Relaxed point defects in MgZr4N5 (I4/m)

Each is one defect in a periodic cell, named by the atoms that it adds and removes. Nearby atoms may have rearranged, and its site needn't be the most stable one. Unless it was free, the lattice is the bulk crystal's, which may come from another functional.

One interstitial Ga atom (GaMg8N40Zr32), relaxed in r2SCAN with the lattice free:
81
Lattice="-7.2722 -7.2521 -0.0097 0.0214 -7.2613 9.1166 -14.6159 14.5513 -18.2445" pbc="T T T"
N -17.543 8.776 -15.993
Zr -13.841 12.41 -15.969
Zr -19.088 6.058 -13.73
N -16.712 6.66 -13.714
Mg -14.595 7.319 -13.706
N -15.375 9.463 -13.707
Zr -13.296 10.129 -13.702
N -11.495 9.773 -12.591
Zr -16.768 6.549 -11.454
Zr -12.339 8.173 -11.516
N -16.001 4.392 -11.398
Zr -13.816 5.176 -11.418
N -14.581 7.307 -11.419
N -9.973 8.56 -11.255
Mg -18.148 3.818 -11.211
Mg -21.848 0.073 -9.169
N -19.666 0.788 -9.188
Zr -13.105 2.911 -9.15
Zr -17.432 1.495 -9.134
N -15.275 2.219 -9.148
Zr -16.007 4.457 -9.135
N -13.868 5.15 -9.144
Zr -11.714 5.861 -9.143
N -9.478 6.578 -9.119
Mg -10.959 3.647 -7.086
N -18.937 -1.36 -6.914
N -14.582 0.038 -6.896
N -10.199 1.438 -6.907
Zr -15.339 2.202 -6.868
N -13.163 2.95 -6.917
N -8.731 4.39 -6.897
Zr -6.532 5.14 -6.878
Zr -16.739 -0.723 -6.848
Zr -12.394 0.79 -6.845
Ga -18.17 -3.507 -4.691
N -12.504 0.587 -4.674
Zr -15.821 -2.733 -4.611
N -13.76 -2.128 -4.583
Zr -11.685 -1.439 -4.595
N -9.436 -0.747 -4.586
Zr -10.074 1.341 -4.57
N -7.932 2.152 -4.56
Zr -5.814 2.9 -4.583
Zr -15.283 -5.064 -2.311
N -13.084 -4.277 -2.296
Mg -10.922 -3.6 -2.304
N -8.765 -2.908 -2.294
Zr -6.532 -2.14 -2.305
N -11.62 -1.39 -2.298
Zr -9.454 -0.762 -2.278
N -7.266 0.018 -2.283
Zr -5.094 0.784 -2.292
N -2.957 1.478 -2.289
N -10.92 -3.588 -0.062
Mg -14.545 -7.226 -0.027
N -12.39 -6.523 -0.025
Zr -10.161 -5.799 -0.028
N -7.984 -5.073 -0.004
Zr -5.829 -4.357 -0.016
N -3.629 -3.618 0.004
Zr -8.748 -2.852 -0.011
N -6.576 -2.141 -0.022
Zr -4.404 -1.408 -0.014
N -2.156 -0.686 -0.03
N -11.59 -8.689 2.24
Zr -9.426 -8.004 2.235
N -7.264 -7.23 2.245
N -5.811 -4.295 2.248
Zr -5.094 -6.463 2.253
Zr -8.044 -5.047 2.273
Mg -3.626 -3.605 2.25
N -1.451 -2.916 2.252
N -10.896 -10.857 4.524
Zr -8.728 -10.133 4.523
N -6.615 -9.368 4.54
Mg -7.265 -7.239 4.539
N -5.13 -6.442 4.543
Zr -2.88 -5.786 4.532
Zr -8.045 -12.355 6.828
N -4.347 -8.674 6.849
N -6.081 -11.513 6.961
